Relaxed structures from a DFT study of O on N's site at the threading mixed (a+c) dislocation in AlN (P63mc)

They can include metastable forms and reference structures, such as a clean host or a free molecule. Learned potentials proposed many of the starting structures, and made any amorphous part.

The defect in the perfect supercell (Al336N335O, net moment 1 μB), relaxed in r2SCAN:
672
Lattice="17.088 -18.8346 0 20.1949 18.8346 0 0 0 9.9566" pbc="T T T"
Al 17.049 -17.018 0.002
Al 1.553 -0.942 0.002
Al 3.146 1.817 0.002
N 17.09 -17.042 1.884
N 15.534 -14.349 1.882
N 18.641 -14.348 1.886
N 21.748 -14.349 1.882
N 10.873 -11.659 1.883
N 13.98 -11.658 1.884
N 17.088 -11.657 1.884
N 20.195 -11.657 1.884
N 23.303 -11.658 1.884
N 9.321 -8.969 1.883
N 12.427 -8.968 1.884
N 15.534 -8.967 1.884
N 18.642 -8.967 1.884
N 21.749 -8.967 1.884
N 24.856 -8.968 1.884
N 7.768 -6.279 1.884
N 10.874 -6.278 1.884
N 13.981 -6.277 1.884
N 17.088 -6.277 1.884
N 20.195 -6.277 1.884
N 23.302 -6.277 1.883
N 26.409 -6.278 1.884
N 29.515 -6.279 1.884
N 6.215 -3.589 1.884
N 9.322 -3.588 1.884
N 12.428 -3.587 1.884
N 15.535 -3.587 1.883
N 18.642 -3.587 1.883
N 21.748 -3.587 1.883
N 24.855 -3.587 1.883
N 27.961 -3.588 1.884
N 31.068 -3.588 1.884
N 1.553 -0.895 1.884
N 4.662 -0.898 1.886
N 7.769 -0.897 1.884
N 10.876 -0.897 1.884
N 13.982 -0.897 1.883
N 17.088 -0.897 1.883
N 20.195 -0.896 1.883
N 23.301 -0.897 1.883
N 26.408 -0.897 1.883
N 29.514 -0.897 1.884
N 32.62 -0.898 1.884
N 35.728 -0.898 1.886
N 3.105 1.793 1.884
N 6.215 1.793 1.882
N 9.323 1.794 1.884
N 12.429 1.794 1.883
N 15.535 1.794 1.883
N 18.642 1.794 1.883
N 21.748 1.794 1.883
N 24.855 1.794 1.883
N 27.961 1.794 1.883
N 31.067 1.794 1.884
N 34.175 1.793 1.882
N 7.768 4.485 1.884
N 10.875 4.485 1.883
N 13.982 4.484 1.883
N 17.088 4.484 1.883
N 20.195 4.484 1.883
N 23.301 4.484 1.883
N 26.408 4.484 1.883
N 29.515 4.484 1.884
N 32.622 4.484 1.884
N 9.321 7.175 1.883
N 12.428 7.175 1.884
N 15.535 7.175 1.883
N 18.641 7.174 1.883
N 21.748 7.174 1.883
N 24.855 7.174 1.883
N 27.962 7.175 1.884
N 10.874 9.866 1.883
N 13.981 9.865 1.883
N 17.088 9.865 1.883
N 20.195 9.865 1.883
N 23.302 9.865 1.883
N 26.409 9.865 1.883
N 15.534 12.555 1.884
N 18.641 12.555 1.884
N 21.748 12.556 1.884
N 24.856 12.555 1.884
N 17.086 15.246 1.884
N 20.194 15.246 1.882
N 23.303 15.246 1.882
Al 13.98 -15.247 2.474
Al 17.086 -15.238 2.478
Al 20.197 -15.238 2.478
Al 12.426 -12.556 2.473
Al 15.533 -12.552 2.473
Al 18.642 -12.55 2.474
Al 21.75 -12.552 2.473
Al 10.874 -9.866 2.473
Al 13.98 -9.864 2.473
Al 17.088 -9.863 2.473
Al 20.195 -9.862 2.473
Al 23.303 -9.863 2.473
Al 26.409 -9.865 2.473
Al 9.322 -7.176 2.473
Al 12.428 -7.175 2.473
Al 15.535 -7.173 2.473
Al 18.642 -7.173 2.473
Al 21.749 -7.173 2.473
Al 24.855 -7.174 2.473
Al 27.962 -7.175 2.473
Al 4.663 -4.488 2.473
Al 7.77 -4.486 2.473
Al 10.876 -4.485 2.473
Al 13.982 -4.484 2.473
Al 17.088 -4.483 2.473
Al 20.195 -4.483 2.473
Al 23.302 -4.484 2.473
Al 26.408 -4.484 2.473
Al 29.514 -4.485 2.473
Al 3.114 -1.8 2.478
Al 6.219 -1.797 2.474
Al 9.324 -1.795 2.473
Al 12.429 -1.794 2.473
Al 15.535 -1.793 2.473
Al 18.642 -1.793 2.473
Al 21.748 -1.793 2.473
Al 24.854 -1.794 2.473
Al 27.96 -1.794 2.473
Al 31.066 -1.795 2.473
Al 34.171 -1.797 2.474
Al 1.553 0.897 2.48
Al 4.669 0.894 2.478
Al 7.771 0.896 2.473
Al 10.877 0.897 2.473
Al 13.982 0.897 2.473
Al 17.088 0.897 2.473
Al 20.195 0.897 2.473
Al 23.301 0.897 2.473
Al 26.407 0.897 2.473
Al 29.513 0.897 2.473
Al 32.618 0.896 2.473
Al 35.721 0.894 2.478
Al 6.215 3.588 2.474
Al 9.322 3.588 2.473
Al 12.429 3.588 2.473
Al 15.535 3.588 2.473
Al 18.642 3.587 2.473
Al 21.748 3.587 2.473
Al 24.855 3.587 2.473
Al 27.961 3.588 2.473
Al 31.067 3.588 2.473
Al 7.769 6.279 2.473
Al 10.875 6.279 2.473
Al 13.981 6.278 2.473
Al 17.088 6.278 2.473
Al 20.195 6.277 2.473
Al 23.302 6.277 2.473
Al 26.408 6.278 2.473
Al 29.515 6.278 2.473
Al 12.428 8.969 2.473
Al 15.534 8.968 2.473
Al 18.641 8.968 2.473
Al 21.748 8.968 2.473
Al 24.855 8.968 2.473
Al 27.962 8.968 2.473
Al 13.98 11.658 2.473
Al 17.087 11.658 2.473
Al 20.194 11.658 2.473
Al 23.302 11.658 2.473
Al 26.41 11.658 2.473
Al 15.532 14.348 2.473
Al 18.639 14.347 2.473
Al 21.748 14.349 2.474
Al 20.188 17.034 2.478
N 13.979 -15.246 4.373
N 17.088 -15.243 4.375
N 20.195 -15.243 4.375
N 12.427 -12.556 4.373
N 15.534 -12.555 4.373
N 18.642 -12.553 4.374
N 21.749 -12.555 4.373
N 10.874 -9.866 4.373
N 13.981 -9.864 4.373
N 17.088 -9.864 4.373
N 20.195 -9.864 4.373
N 23.302 -9.864 4.373
N 26.409 -9.865 4.373
N 9.322 -7.176 4.373
N 12.428 -7.175 4.373
N 15.535 -7.174 4.373
N 18.642 -7.174 4.373
N 21.748 -7.174 4.373
N 24.855 -7.174 4.373
N 27.962 -7.175 4.373
N 4.661 -4.486 4.373
N 7.769 -4.486 4.373
N 10.875 -4.484 4.373
N 13.982 -4.484 4.373
N 17.088 -4.484 4.373
N 20.195 -4.483 4.373
N 23.302 -4.484 4.373
N 26.408 -4.484 4.373
N 29.514 -4.485 4.373
N 3.11 -1.795 4.375
N 6.217 -1.795 4.374
N 9.323 -1.794 4.373
N 12.429 -1.794 4.373
N 15.535 -1.793 4.373
N 18.642 -1.793 4.373
N 21.748 -1.793 4.373
N 24.855 -1.793 4.373
N 27.961 -1.794 4.373
N 31.067 -1.794 4.373
N 34.173 -1.795 4.374
N 1.554 0.897 4.381
N 4.663 0.895 4.375
N 7.769 0.897 4.373
N 10.876 0.897 4.373
N 13.982 0.897 4.373
N 17.088 0.897 4.373
N 20.195 0.897 4.373
N 23.301 0.897 4.373
N 26.408 0.897 4.373
N 29.514 0.896 4.373
N 32.621 0.897 4.373
N 35.726 0.895 4.375
N 6.216 3.589 4.373
N 9.322 3.588 4.373
N 12.428 3.588 4.373
N 15.535 3.588 4.373
N 18.642 3.587 4.373
N 21.748 3.587 4.373
N 24.855 3.587 4.373
N 27.961 3.588 4.373
N 31.068 3.588 4.373
N 7.768 6.279 4.373
N 10.875 6.278 4.373
N 13.981 6.278 4.373
N 17.088 6.278 4.373
N 20.195 6.278 4.373
N 23.302 6.278 4.373
N 26.408 6.278 4.373
N 29.515 6.278 4.373
N 12.428 8.969 4.373
N 15.534 8.968 4.373
N 18.641 8.968 4.373
N 21.748 8.968 4.373
N 24.855 8.968 4.373
N 27.962 8.968 4.373
N 13.98 11.659 4.373
N 17.087 11.658 4.373
N 20.195 11.658 4.373
N 23.302 11.658 4.373
N 26.41 11.658 4.373
N 15.533 14.349 4.373
N 18.641 14.349 4.373
N 21.748 14.348 4.373
N 20.192 17.039 4.375
Al 17.079 -17.036 4.954
Al 15.531 -14.347 4.963
Al 18.641 -14.344 4.963
Al 21.752 -14.347 4.963
Al 10.873 -11.659 4.962
Al 13.979 -11.658 4.962
Al 17.087 -11.656 4.962
Al 20.196 -11.656 4.962
Al 23.304 -11.657 4.962
Al 9.321 -8.969 4.962
Al 12.427 -8.968 4.962
Al 15.534 -8.967 4.962
Al 18.642 -8.967 4.962
Al 21.749 -8.967 4.962
Al 24.856 -8.968 4.962
Al 7.768 -6.28 4.962
Al 10.875 -6.278 4.962
Al 13.981 -6.277 4.962
Al 17.088 -6.277 4.962
Al 20.195 -6.277 4.962
Al 23.302 -6.277 4.962
Al 26.408 -6.278 4.962
Al 29.515 -6.279 4.962
Al 6.216 -3.59 4.962
Al 9.322 -3.588 4.962
Al 12.429 -3.587 4.962
Al 15.535 -3.587 4.962
Al 18.642 -3.587 4.962
Al 21.748 -3.587 4.962
Al 24.855 -3.587 4.962
Al 27.961 -3.588 4.962
Al 31.067 -3.589 4.962
Al 1.553 -0.908 4.954
Al 4.666 -0.9 4.963
Al 7.771 -0.898 4.962
Al 10.876 -0.897 4.962
Al 13.982 -0.897 4.962
Al 17.088 -0.897 4.962
Al 20.195 -0.896 4.962
Al 23.301 -0.897 4.962
Al 26.408 -0.897 4.962
Al 29.513 -0.897 4.962
Al 32.619 -0.898 4.962
Al 35.724 -0.9 4.963
Al 3.116 1.799 4.954
Al 6.218 1.796 4.963
Al 9.324 1.794 4.962
Al 12.429 1.794 4.962
Al 15.535 1.794 4.962
Al 18.642 1.794 4.962
Al 21.748 1.794 4.962
Al 24.854 1.794 4.962
Al 27.961 1.794 4.962
Al 31.066 1.794 4.962
Al 34.171 1.796 4.963
Al 7.77 4.486 4.962
Al 10.876 4.485 4.962
Al 13.982 4.484 4.962
Al 17.088 4.484 4.962
Al 20.195 4.484 4.962
Al 23.301 4.484 4.962
Al 26.408 4.484 4.962
Al 29.514 4.485 4.962
Al 32.62 4.486 4.962
Al 9.322 7.176 4.962
Al 12.428 7.175 4.962
Al 15.535 7.175 4.962
Al 18.641 7.174 4.962
Al 21.748 7.174 4.962
Al 24.855 7.174 4.962
Al 27.961 7.175 4.962
Al 10.874 9.866 4.962
Al 13.981 9.865 4.962
Al 17.088 9.864 4.962
Al 20.194 9.864 4.962
Al 23.302 9.864 4.962
Al 26.409 9.864 4.962
Al 15.533 12.555 4.962
Al 18.64 12.553 4.962
Al 21.748 12.553 4.962
Al 24.856 12.554 4.962
Al 17.085 15.244 4.962
Al 20.194 15.242 4.963
Al 23.302 15.242 4.963
N 17.086 -17.04 6.864
N 15.534 -14.349 6.863
N 18.642 -14.348 6.864
N 21.749 -14.349 6.863
N 10.873 -11.659 6.862
N 13.98 -11.658 6.861
N 17.088 -11.658 6.862
N 20.195 -11.657 6.862
N 23.303 -11.658 6.861
N 9.321 -8.969 6.862
N 12.427 -8.968 6.862
N 15.534 -8.967 6.862
N 18.642 -8.967 6.862
N 21.749 -8.967 6.862
N 24.856 -8.968 6.862
N 7.768 -6.279 6.862
N 10.874 -6.278 6.862
N 13.981 -6.277 6.862
N 17.088 -6.277 6.862
N 20.195 -6.277 6.862
N 23.302 -6.277 6.862
N 26.409 -6.278 6.862
N 29.515 -6.279 6.862
N 6.215 -3.589 6.862
N 9.322 -3.588 6.862
N 12.428 -3.587 6.862
N 15.535 -3.587 6.862
N 18.642 -3.587 6.862
N 21.748 -3.587 6.862
N 24.855 -3.587 6.862
N 27.961 -3.588 6.862
N 31.068 -3.588 6.862
N 1.553 -0.899 6.863
N 4.662 -0.898 6.864
N 7.769 -0.897 6.862
N 10.876 -0.897 6.862
N 13.982 -0.897 6.862
N 17.088 -0.897 6.862
N 20.195 -0.896 6.862
N 23.301 -0.897 6.862
N 26.408 -0.897 6.862
N 29.514 -0.897 6.862
N 32.621 -0.898 6.862
N 35.727 -0.898 6.864
N 3.109 1.795 6.864
N 6.215 1.794 6.863
N 9.322 1.794 6.861
N 12.429 1.794 6.862
N 15.535 1.794 6.862
N 18.642 1.794 6.862
N 21.748 1.794 6.862
N 24.855 1.794 6.862
N 27.961 1.794 6.862
N 31.067 1.794 6.861
N 34.175 1.794 6.863
N 7.769 4.485 6.862
N 10.875 4.485 6.862
N 13.982 4.484 6.862
N 17.088 4.484 6.862
N 20.195 4.484 6.862
N 23.301 4.484 6.862
N 26.408 4.484 6.862
N 29.514 4.484 6.862
N 32.621 4.485 6.863
N 9.322 7.176 6.862
N 12.428 7.175 6.862
N 15.535 7.175 6.862
N 18.641 7.174 6.862
N 21.748 7.174 6.862
N 24.855 7.174 6.862
N 27.962 7.175 6.862
N 10.874 9.866 6.862
N 13.981 9.865 6.862
N 17.088 9.865 6.862
N 20.195 9.864 6.862
N 23.302 9.864 6.862
N 26.409 9.865 6.862
N 15.534 12.555 6.862
N 18.641 12.555 6.861
N 21.748 12.555 6.862
N 24.856 12.555 6.861
N 17.086 15.246 6.862
N 20.194 15.246 6.863
N 23.302 15.246 6.863
Al 17.087 -15.24 7.447
Al 20.196 -15.24 7.447
Al 3.113 -1.798 7.447
Al 1.553 0.897 7.367
Al 4.667 0.894 7.447
Al 35.722 0.894 7.447
Al 20.189 17.036 7.447
Al 13.978 -15.245 7.451
Al 12.426 -12.555 7.451
Al 15.533 -12.552 7.451
Al 18.642 -12.551 7.452
Al 21.75 -12.552 7.451
Al 10.874 -9.865 7.451
Al 13.981 -9.864 7.451
Al 17.088 -9.863 7.451
Al 20.195 -9.863 7.451
Al 23.303 -9.864 7.451
Al 26.409 -9.865 7.451
Al 9.322 -7.176 7.451
Al 12.428 -7.175 7.451
Al 15.535 -7.173 7.451
Al 18.642 -7.173 7.451
Al 21.749 -7.173 7.451
Al 24.855 -7.174 7.451
Al 27.962 -7.175 7.451
Al 4.663 -4.488 7.451
Al 7.769 -4.486 7.451
Al 10.876 -4.485 7.451
Al 13.982 -4.484 7.451
Al 17.088 -4.483 7.451
Al 20.195 -4.483 7.451
Al 23.302 -4.484 7.451
Al 26.408 -4.484 7.451
Al 29.514 -4.485 7.451
Al 6.218 -1.797 7.452
Al 9.323 -1.795 7.451
Al 12.429 -1.794 7.451
Al 15.535 -1.793 7.451
Al 18.642 -1.793 7.451
Al 21.748 -1.793 7.451
Al 24.854 -1.793 7.451
Al 27.961 -1.794 7.451
Al 31.066 -1.795 7.451
Al 34.171 -1.797 7.452
Al 7.772 0.896 7.451
Al 10.876 0.897 7.451
Al 13.982 0.897 7.451
Al 17.088 0.897 7.451
Al 20.195 0.897 7.451
Al 23.301 0.897 7.451
Al 26.407 0.897 7.451
Al 29.513 0.897 7.451
Al 32.618 0.896 7.451
Al 6.217 3.589 7.451
Al 9.323 3.588 7.451
Al 12.429 3.588 7.451
Al 15.535 3.588 7.451
Al 18.642 3.587 7.451
Al 21.748 3.587 7.451
Al 24.855 3.587 7.451
Al 27.961 3.588 7.451
Al 31.067 3.588 7.451
Al 7.769 6.28 7.451
Al 10.875 6.279 7.451
Al 13.981 6.278 7.451
Al 17.088 6.278 7.451
Al 20.195 6.277 7.451
Al 23.302 6.277 7.451
Al 26.408 6.278 7.451
Al 29.515 6.278 7.451
Al 12.428 8.969 7.451
Al 15.534 8.968 7.451
Al 18.641 8.968 7.451
Al 21.748 8.967 7.451
Al 24.855 8.968 7.451
Al 27.962 8.968 7.451
Al 13.98 11.659 7.451
Al 17.087 11.658 7.451
Al 20.194 11.657 7.451
Al 23.302 11.657 7.451
Al 26.41 11.658 7.451
Al 15.532 14.348 7.451
Al 18.638 14.347 7.451
Al 21.748 14.346 7.451
N 17.09 -15.251 9.35
N 20.193 -15.251 9.35
N 3.104 -1.79 9.35
O 1.553 0.897 9.308
N 20.197 17.044 9.35
N 13.981 -15.247 9.352
N 12.427 -12.556 9.351
N 15.534 -12.553 9.35
N 18.642 -12.558 9.352
N 21.749 -12.553 9.35
N 10.874 -9.866 9.351
N 13.981 -9.864 9.351
N 17.089 -9.864 9.351
N 20.195 -9.864 9.351
N 23.302 -9.864 9.351
N 26.409 -9.865 9.351
N 9.321 -7.175 9.351
N 12.428 -7.174 9.351
N 15.535 -7.174 9.351
N 18.642 -7.173 9.351
N 21.748 -7.174 9.351
N 24.855 -7.174 9.351
N 27.962 -7.175 9.351
N 4.663 -4.487 9.35
N 7.769 -4.485 9.351
N 10.875 -4.485 9.351
N 13.982 -4.484 9.351
N 17.088 -4.484 9.351
N 20.195 -4.483 9.351
N 23.301 -4.484 9.351
N 26.408 -4.484 9.351
N 29.514 -4.485 9.351
N 6.213 -1.793 9.352
N 9.322 -1.795 9.351
N 12.429 -1.794 9.351
N 15.535 -1.793 9.351
N 18.642 -1.793 9.351
N 21.748 -1.793 9.351
N 24.855 -1.794 9.351
N 27.961 -1.794 9.351
N 31.068 -1.795 9.351
N 34.177 -1.793 9.352
N 4.656 0.897 9.35
N 7.771 0.896 9.35
N 10.876 0.897 9.351
N 13.982 0.897 9.351
N 17.088 0.897 9.351
N 20.195 0.897 9.351
N 23.301 0.897 9.351
N 26.407 0.897 9.351
N 29.514 0.897 9.351
N 32.619 0.896 9.35
N 35.733 0.897 9.35
N 6.214 3.588 9.351
N 9.322 3.588 9.351
N 12.428 3.588 9.351
N 15.535 3.588 9.351
N 18.641 3.587 9.351
N 21.748 3.587 9.351
N 24.855 3.587 9.351
N 27.961 3.587 9.351
N 31.068 3.587 9.351
N 7.768 6.279 9.351
N 10.875 6.278 9.351
N 13.981 6.278 9.351
N 17.088 6.278 9.351
N 20.195 6.278 9.351
N 23.302 6.278 9.351
N 26.408 6.278 9.351
N 29.515 6.278 9.351
N 12.427 8.969 9.351
N 15.534 8.968 9.351
N 18.641 8.968 9.351
N 21.748 8.968 9.351
N 24.855 8.968 9.351
N 27.962 8.968 9.351
N 13.98 11.659 9.351
N 17.087 11.658 9.351
N 20.194 11.658 9.351
N 23.302 11.658 9.351
N 26.41 11.658 9.351
N 15.533 14.35 9.351
N 18.639 14.348 9.35
N 21.748 14.35 9.351
Al 15.528 -14.341 9.94
Al 18.641 -14.347 9.946
Al 21.755 -14.341 9.94
Al 10.873 -11.659 9.94
Al 13.979 -11.656 9.941
Al 17.087 -11.656 9.941
Al 20.196 -11.656 9.941
Al 23.304 -11.656 9.941
Al 9.321 -8.969 9.94
Al 12.427 -8.968 9.94
Al 15.534 -8.967 9.94
Al 18.642 -8.966 9.94
Al 21.749 -8.967 9.94
Al 24.856 -8.967 9.94
Al 7.768 -6.279 9.94
Al 10.875 -6.278 9.94
Al 13.981 -6.277 9.94
Al 17.088 -6.277 9.94
Al 20.195 -6.277 9.94
Al 23.302 -6.277 9.94
Al 26.409 -6.278 9.94
Al 29.515 -6.279 9.94
Al 6.216 -3.589 9.941
Al 9.323 -3.588 9.94
Al 12.429 -3.587 9.94
Al 15.535 -3.587 9.94
Al 18.642 -3.587 9.94
Al 21.748 -3.587 9.94
Al 24.855 -3.587 9.94
Al 27.961 -3.588 9.94
Al 31.067 -3.589 9.94
Al 4.663 -0.898 9.946
Al 7.77 -0.898 9.941
Al 10.876 -0.897 9.94
Al 13.982 -0.897 9.94
Al 17.088 -0.897 9.94
Al 20.195 -0.896 9.94
Al 23.301 -0.897 9.94
Al 26.408 -0.897 9.94
Al 29.514 -0.897 9.94
Al 32.619 -0.898 9.941
Al 35.727 -0.899 9.946
Al 6.224 1.795 9.94
Al 9.325 1.794 9.941
Al 12.43 1.794 9.94
Al 15.535 1.794 9.94
Al 18.642 1.794 9.94
Al 21.748 1.794 9.94
Al 24.854 1.794 9.94
Al 27.96 1.794 9.94
Al 31.065 1.794 9.941
Al 34.165 1.795 9.94
Al 7.77 4.486 9.941
Al 10.876 4.485 9.94
Al 13.982 4.484 9.94
Al 17.088 4.484 9.94
Al 20.195 4.484 9.94
Al 23.301 4.484 9.94
Al 26.408 4.484 9.94
Al 29.514 4.485 9.94
Al 32.62 4.486 9.941
Al 9.322 7.176 9.94
Al 12.428 7.175 9.94
Al 15.535 7.174 9.94
Al 18.641 7.174 9.94
Al 21.748 7.174 9.94
Al 24.855 7.174 9.94
Al 27.962 7.175 9.94
Al 10.874 9.866 9.94
Al 13.981 9.865 9.94
Al 17.087 9.864 9.94
Al 20.195 9.864 9.94
Al 23.302 9.864 9.94
Al 26.409 9.864 9.94
Al 15.533 12.555 9.94
Al 18.64 12.553 9.941
Al 21.748 12.553 9.941
Al 24.857 12.553 9.941
Al 17.086 15.245 9.941
Al 20.19 15.237 9.94
Al 23.306 15.237 9.94
